Relaxed structures: Fm-3m Rh(110) on P42/n Zr3Ge(100)

6 cells of Rh(110) on 1 of Zr3Ge(100), with [1-10] along [001]; the film is strained by +1.8% and −2.7% in the plane and +0.9% along its normal. The learned potential PET-MAD placed the film on the substrate, for up to three pairs of terminations. DFT then relaxed up to 6 Å on each side of the interface, with the rest of the substrate held and the rest of the film rigid, and the same atoms of each slab alone.

The interface (Ge12Rh54Zr36), relaxed in r2SCAN+rVV10:
102
Lattice="5.4603 0 0 0 11.0786 0 0 0 40.96" pbc="T T F"
Ge 1.274 3.308 6.63
Zr 4.08 3.885 6.64
Zr 2.435 10.018 7.344
Zr 5.428 0.938 7.513
Zr 1.501 5.831 7.784
Zr 5.366 8.645 8.211
Ge 4.264 6.015 8.328
Zr 2.728 1.977 8.589
Zr 0.044 3.531 9.354
Ge 3.926 10.632 9.5
Zr 2.703 7.966 9.669
Zr 1.232 10.804 10.192
Zr 2.872 4.658 10.51
Zr 0.177 6.695 10.737
Ge 1.59 2.29 11.303
Zr 4.265 1.544 11.444
Zr 4.251 9.531 12.032
Ge 1.566 8.812 12.196
Zr 0.182 4.361 12.645
Zr 2.912 6.447 12.915
Zr 1.209 0.295 13.284
Zr 2.769 3.147 13.734
Ge 3.894 0.459 14.004
Zr 0.039 7.536 14.129
Zr 2.691 9.081 14.884
Ge 4.296 5.08 15.009
Zr 5.421 2.392 15.279
Zr 1.521 5.244 15.729
Zr 5.278 10.171 16.098
Zr 2.548 1.178 16.369
Ge 1.164 7.806 16.817
Zr 3.939 7.087 16.981
Zr 3.902 4.003 17.617
Ge 1.137 3.314 17.761
Zr 2.661 9.852 18.112
Zr 5.169 0.999 18.343
Zr 1.518 5.878 18.876
Zr 0.017 8.746 19.199
Ge 4.321 6.09 19.568
Zr 2.56 1.921 19.697
Zr 5.289 3.497 20.416
Ge 4.005 10.746 20.398
Zr 2.914 8.075 21.017
Zr 2.822 4.674 21.533
Zr 0.181 6.409 22.075
Ge 1.373 2.34 22.2
Zr 0.495 9.911 22.152
Rh 3.178 10.168 22.612
Zr 4.137 1.591 23.021
Rh 4.259 4.345 23.587
Rh 1.413 4.389 23.625
Rh 1.579 8.049 23.596
Rh 4.219 8.006 23.571
Rh 1.416 0.673 23.826
Rh 0.11 6.23 24.995
Rh 2.856 6.164 24.984
Rh 0.032 9.88 24.97
Rh 0.116 2.523 25.099
Rh 2.798 2.536 25.09
Rh 2.798 9.925 25.123
Rh 1.433 0.66 26.401
Rh 4.183 0.661 26.368
Rh 1.46 4.418 26.394
Rh 4.195 4.392 26.371
Rh 1.457 8.056 26.357
Rh 4.184 8.056 26.375
Rh 0.08 2.527 27.736
Rh 2.83 2.533 27.739
Rh 0.093 6.229 27.739
Rh 2.813 6.229 27.717
Rh 0.09 9.902 27.74
Rh 2.823 9.903 27.758
Rh 1.454 0.678 29.099
Rh 4.184 0.678 29.099
Rh 1.454 4.37 29.099
Rh 4.184 4.37 29.099
Rh 1.454 8.063 29.099
Rh 4.184 8.063 29.099
Rh 0.09 2.524 30.399
Rh 2.82 2.524 30.399
Rh 0.09 6.217 30.399
Rh 2.82 6.217 30.399
Rh 0.09 9.91 30.399
Rh 2.82 9.91 30.399
Rh 1.456 0.678 31.778
Rh 4.186 0.678 31.778
Rh 1.456 4.371 31.778
Rh 4.186 4.371 31.778
Rh 1.456 8.064 31.778
Rh 4.186 8.064 31.778
Rh 0.09 2.524 33.143
Rh 2.82 2.524 33.143
Rh 0.09 6.217 33.143
Rh 2.82 6.217 33.143
Rh 0.09 9.91 33.143
Rh 2.82 9.91 33.143
Rh 1.458 0.675 34.363
Rh 4.189 0.675 34.363
Rh 1.458 4.368 34.363
Rh 4.189 4.368 34.363
Rh 1.458 8.061 34.363
Rh 4.189 8.061 34.363

The strained slab of Fm-3m Rh(110) alone (Rh54), relaxed in r2SCAN+rVV10:
54
Lattice="5.4603 0 0 0 11.0786 0 0 0 24" pbc="T T F"
Rh 1.43 0.675 6.728
Rh 4.16 0.675 6.728
Rh 1.43 4.368 6.728
Rh 4.16 4.368 6.728
Rh 1.43 8.061 6.728
Rh 4.16 8.061 6.728
Rh 0.065 2.521 7.958
Rh 2.795 2.521 7.958
Rh 0.065 6.214 7.958
Rh 2.795 6.214 7.958
Rh 0.065 9.907 7.958
Rh 2.795 9.907 7.958
Rh 1.43 0.675 9.305
Rh 4.16 0.675 9.305
Rh 1.43 4.368 9.305
Rh 4.16 4.368 9.305
Rh 1.43 8.061 9.305
Rh 4.16 8.061 9.305
Rh 0.065 2.522 10.679
Rh 2.795 2.522 10.679
Rh 0.065 6.214 10.679
Rh 2.795 6.214 10.679
Rh 0.065 9.907 10.679
Rh 2.795 9.907 10.679
Rh 1.43 0.675 12.011
Rh 4.16 0.675 12.011
Rh 1.43 4.368 12.011
Rh 4.16 4.368 12.011
Rh 1.43 8.061 12.011
Rh 4.16 8.061 12.011
Rh 0.065 2.522 13.311
Rh 2.795 2.522 13.311
Rh 0.065 6.214 13.311
Rh 2.795 6.214 13.311
Rh 0.065 9.907 13.311
Rh 2.795 9.907 13.311
Rh 1.431 0.676 14.69
Rh 4.161 0.676 14.69
Rh 1.431 4.369 14.69
Rh 4.161 4.369 14.69
Rh 1.431 8.062 14.69
Rh 4.161 8.062 14.69
Rh 0.065 2.521 16.054
Rh 2.796 2.521 16.054
Rh 0.065 6.214 16.054
Rh 2.796 6.214 16.054
Rh 0.065 9.907 16.054
Rh 2.796 9.907 16.054
Rh 1.434 0.673 17.275
Rh 4.164 0.673 17.275
Rh 1.434 4.366 17.275
Rh 4.164 4.366 17.275
Rh 1.434 8.059 17.275
Rh 4.164 8.059 17.275

The interface (Ge12Rh54Zr36), relaxed in r2SCAN+rVV10:
102
Lattice="5.4603 0 0 0 11.0786 0 0 0 40.96" pbc="T T F"
Zr 2.363 10.204 6.756
Zr 5.452 0.844 6.977
Zr 1.574 5.7 7.333
Zr 5.414 8.619 7.644
Ge 4.33 5.969 7.785
Zr 2.675 2.034 7.995
Zr 0.001 3.552 8.723
Ge 3.917 10.636 8.915
Zr 2.723 7.969 9.031
Zr 1.23 10.785 9.636
Zr 2.851 4.67 9.986
Zr 0.242 6.699 10.174
Ge 1.566 2.291 10.693
Zr 4.249 1.547 10.833
Zr 4.247 9.521 11.453
Ge 1.577 8.795 11.613
Zr 0.182 4.361 12.059
Zr 2.912 6.447 12.33
Zr 1.209 0.295 12.699
Zr 2.769 3.147 13.149
Ge 3.894 0.459 13.419
Zr 0.039 7.536 13.543
Zr 2.691 9.081 14.299
Ge 4.296 5.08 14.424
Zr 5.421 2.392 14.694
Zr 1.521 5.244 15.144
Zr 5.278 10.171 15.513
Zr 2.548 1.178 15.783
Ge 1.164 7.806 16.232
Zr 3.939 7.087 16.396
Zr 3.939 3.992 16.986
Ge 1.164 3.272 17.15
Zr 2.576 9.891 17.566
Zr 5.28 0.939 17.809
Zr 1.489 5.811 18.245
Zr 5.433 8.667 18.722
Ge 4.281 5.973 18.967
Zr 2.697 2.059 19.089
Zr 0.059 3.47 19.873
Ge 3.949 10.706 19.854
Zr 2.673 7.957 20.143
Zr 1.29 10.933 20.752
Zr 2.829 4.669 21.046
Zr 0.144 6.346 21.454
Zr 4.098 1.7 21.967
Ge 1.395 2.201 22.205
Zr 4.281 9.341 22.173
Ge 1.571 8.883 22.566
Rh 2.847 6.734 22.719
Rh 5.415 4.131 22.846
Rh 0.063 0.132 23.509
Rh 2.69 0.088 23.5
Rh 2.772 3.889 23.492
Rh 5.354 7.462 23.704
Rh 4.098 1.995 24.819
Rh 1.378 2.047 24.88
Rh 1.381 5.625 24.905
Rh 4.117 5.593 24.892
Rh 4.073 9.369 24.933
Rh 1.352 9.303 24.974
Rh 2.725 0.146 26.219
Rh 5.457 0.149 26.225
Rh 0.001 3.798 26.226
Rh 2.748 7.486 26.238
Rh 2.741 3.791 26.263
Rh 0.009 7.495 26.298
Rh 1.355 1.959 27.587
Rh 4.111 1.963 27.6
Rh 1.374 5.646 27.591
Rh 4.099 5.646 27.58
Rh 1.385 9.361 27.601
Rh 4.09 9.362 27.61
Rh 0.006 0.116 28.959
Rh 2.736 0.116 28.959
Rh 0.006 3.809 28.959
Rh 2.736 3.809 28.959
Rh 0.006 7.502 28.959
Rh 2.736 7.502 28.959
Rh 1.371 1.963 30.259
Rh 4.102 1.963 30.259
Rh 1.371 5.656 30.259
Rh 4.102 5.656 30.259
Rh 1.371 9.348 30.259
Rh 4.102 9.348 30.259
Rh 0.007 0.117 31.638
Rh 2.738 0.117 31.638
Rh 0.007 3.81 31.638
Rh 2.738 3.81 31.638
Rh 0.007 7.503 31.638
Rh 2.738 7.503 31.638
Rh 1.372 1.963 33.002
Rh 4.102 1.963 33.002
Rh 1.372 5.655 33.002
Rh 4.102 5.655 33.002
Rh 1.372 9.348 33.002
Rh 4.102 9.348 33.002
Rh 0.01 0.114 34.223
Rh 2.741 0.114 34.223
Rh 0.01 3.807 34.223
Rh 2.741 3.807 34.223
Rh 0.01 7.5 34.223
Rh 2.741 7.5 34.223

The interface (Ge12Rh54Zr36), relaxed in r2SCAN+rVV10:
102
Lattice="5.4603 0 0 0 11.0786 0 0 0 40.96" pbc="T T F"
Ge 1.363 7.91 6.678
Zr 4.044 7.181 6.81
Zr 4.011 4.002 7.314
Ge 1.189 3.239 7.37
Zr 2.559 9.992 7.999
Zr 5.386 0.949 8.281
Zr 1.455 5.771 8.393
Zr 5.376 8.69 9.009
Ge 4.235 5.976 9.22
Zr 2.7 2.026 9.327
Zr 0.007 3.51 10.107
Ge 3.914 10.656 10.262
Zr 2.721 7.941 10.441
Zr 1.229 10.797 10.938
Zr 2.869 4.634 11.31
Zr 0.156 6.697 11.59
Ge 1.566 2.267 12.039
Zr 4.251 1.547 12.203
Zr 4.251 9.531 12.793
Ge 1.566 8.812 12.957
Zr 0.182 4.361 13.406
Zr 2.912 6.447 13.676
Zr 1.209 0.295 14.045
Zr 2.769 3.147 14.495
Ge 3.894 0.459 14.765
Zr 0.039 7.536 14.89
Zr 2.691 9.081 15.646
Ge 4.296 5.08 15.77
Zr 5.421 2.392 16.04
Zr 1.521 5.244 16.49
Zr 5.278 10.171 16.859
Zr 2.548 1.178 17.13
Zr 3.938 7.13 17.64
Ge 1.169 7.847 17.573
Zr 3.943 3.931 18.344
Ge 1.17 3.252 18.552
Zr 2.653 9.894 18.996
Zr 5.233 0.917 19.204
Zr 1.495 5.879 19.482
Zr 5.442 8.807 20.034
Ge 4.277 6.022 20.091
Zr 2.669 1.817 20.421
Zr 0.062 3.359 21.413
Ge 3.909 10.655 21.472
Zr 2.853 7.962 21.582
Zr 2.881 4.473 21.941
Zr 0.201 6.737 22.338
Zr 1.107 10.927 22.296
Rh 4.261 1.656 22.955
Rh 1.618 2.138 23.165
Rh 4.343 9.029 23.407
Rh 1.533 8.833 23.647
Rh 1.478 5.129 23.815
Rh 4.308 5.129 23.802
Rh 0.16 10.93 24.869
Rh 2.909 10.884 24.9
Rh 0.134 3.247 25.021
Rh 2.958 3.257 25.047
Rh 0.159 7.12 25.015
Rh 2.938 7.086 24.971
Rh 4.279 9.003 26.22
Rh 1.561 8.964 26.298
Rh 1.55 1.505 26.353
Rh 4.277 1.489 26.373
Rh 1.562 5.22 26.382
Rh 4.275 5.216 26.384
Rh 0.193 3.372 27.684
Rh 2.915 3.367 27.701
Rh 0.183 7.107 27.691
Rh 2.925 7.106 27.655
Rh 2.913 10.741 27.684
Rh 0.19 10.751 27.692
Rh 1.552 1.536 29.05
Rh 4.282 1.536 29.05
Rh 1.552 5.229 29.05
Rh 4.282 5.229 29.05
Rh 1.552 8.921 29.05
Rh 4.282 8.921 29.05
Rh 0.187 3.382 30.349
Rh 2.917 3.382 30.349
Rh 0.187 7.075 30.349
Rh 2.917 7.075 30.349
Rh 0.187 10.768 30.349
Rh 2.917 10.768 30.349
Rh 1.553 1.536 31.728
Rh 4.283 1.536 31.728
Rh 1.553 5.229 31.728
Rh 4.283 5.229 31.728
Rh 1.553 8.922 31.728
Rh 4.283 8.922 31.728
Rh 0.188 3.382 33.093
Rh 2.918 3.382 33.093
Rh 0.188 7.075 33.093
Rh 2.918 7.075 33.093
Rh 0.188 10.768 33.093
Rh 2.918 10.768 33.093
Rh 1.556 1.533 34.313
Rh 4.286 1.533 34.313
Rh 1.556 5.226 34.313
Rh 4.286 5.226 34.313
Rh 1.556 8.919 34.313
Rh 4.286 8.919 34.313
